Relaxed structures from a DFT study of these cases:
- butylsilane adsorbed on amorphous SiO2 with 4.1 OH per nm²
- the reaction O-H* + SiH3(nBu) → O-SiH2(nBu)* + H2 (SiH3(nBu) = butylsilane) on amorphous SiO2 with 4.1 OH per nm²

They can include metastable forms and reference structures, such as a clean host or a free molecule. Learned potentials proposed many of the starting structures, and made any amorphous part.

A slab (C4H24O60Si30), relaxed in r2SCAN+rVV10 with the first 34 atoms held:
118
Lattice="12.0481 0 0 -0.1842 12.0409 0 0 0 32.5" pbc="T T F"
H 6.495 8.504 6
H 1.397 2.37 6.221
H 5.891 4.253 6.189
H 11.44 11.547 6.236
O 0.269 11.59 6.618
O 0.771 2.226 6.933
O 8.161 3.645 7.092
H 10.634 4.226 7.212
Si 6.606 3.958 7.436
Si 6.571 8.685 7.449
Si 0.771 0.764 7.654
O 7.192 10.182 7.744
H 2.94 4.14 7.884
Si 9.444 3.98 8.027
O 5.941 2.668 8.148
O 7.549 7.546 8.092
O 5.076 8.57 8.086
O 2.237 0.405 8.21
O 6.488 5.182 8.481
O 9.145 0.083 8.704
O 11.695 0.874 8.784
O 9.067 5.368 8.81
O 3.884 10.753 8.875
O 9.703 2.679 8.951
Si 7.654 6.183 8.968
Si 7.948 10.878 9
Si 3.326 0.06 9.346
Si 10.2 1.178 9.301
Si 4.285 9.267 9.312
O 8.806 9.659 9.647
O 2.968 8.441 9.835
O 6.863 11.426 10.101
O 5.329 9.28 10.562
O 2.308 11.819 10.685
Si 3.013 4.29 9.329
O 3.017 5.887 9.45
O 4.473 1.163 9.661
Si 5.366 2.514 9.668
O 4.381 3.743 9.992
O 1.803 3.588 10.153
O 7.33 6.417 10.538
Si 2.857 7.015 10.563
O 6.538 2.626 10.796
O 10.354 1.095 10.904
Si 9.2 9.478 11.215
O 1.412 6.777 11.264
O 10.683 10.009 11.5
O 11.74 3.265 11.582
O 4.141 7.02 11.567
Si 1.31 3.304 11.673
O 9.009 7.964 11.715
Si 7.104 11.491 11.705
O 9.049 3.176 11.788
Si 10.456 2.352 11.931
Si 4.966 8.393 11.908
O 7.958 0.864 12.041
Si 7.608 2.439 12.003
Si 7.665 7.082 11.966
Si 2.022 0.275 12.147
O 8.178 10.363 12.104
O 1.968 1.912 12.223
O 0.349 11.776 12.4
O 6.413 7.992 12.486
O 1.725 4.571 12.636
Si 1.197 6.117 12.734
O 5.86 11.322 12.724
Si 11.422 10.575 12.823
O 3.977 9.235 12.858
O 7.953 6.056 13.174
O 2.799 11.61 13.246
O 11.735 6.114 13.341
O 10.712 1.809 13.423
O 0.197 9.301 13.381
O 7.099 2.779 13.501
O 1.974 7.185 13.693
O 10.351 11.227 13.877
Si 3.378 10.264 13.955
Si 1.168 8.447 14.367
Si 5.944 11.29 14.376
Si 10.26 0.682 14.491
H 3.595 3.619 14.501
H 8.02 10.448 14.489
Si 8.26 6.48 14.728
O 8.709 0.978 14.814
Si 11.22 6.568 14.835
O 9.738 7.173 14.757
O 6.187 0.75 14.935
Si 7.338 1.88 14.858
O 2.271 9.506 14.87
O 7.143 10.3 14.865
O 4.577 10.664 14.942
H 4.476 6.035 14.957
H 1.937 1.117 15.145
H 0.699 3.177 15.09
H 7.089 8.393 15.115
O 7.157 7.455 15.353
O 0.177 7.716 15.427
C 3.368 3.507 15.567
O 8.339 5.135 15.646
H 11.789 4.559 15.705
O 11.145 0.767 15.842
Si 1.837 2.46 15.756
O 11.133 5.264 15.81
H 2.27 5.362 15.824
H 9.247 4.947 15.938
H 4.226 2.992 16.014
H 7.503 3.734 16.045
C 4.346 5.835 16.027
O 7.25 2.795 16.162
C 3.175 4.879 16.22
H 5.268 5.349 16.364
H 3.21 7.624 16.489
H 10.803 1.27 16.582
H 4.958 7.837 16.608
C 4.142 7.138 16.786
H 1.461 2.322 17.188
H 2.994 4.749 17.294
H 4.083 6.956 17.862
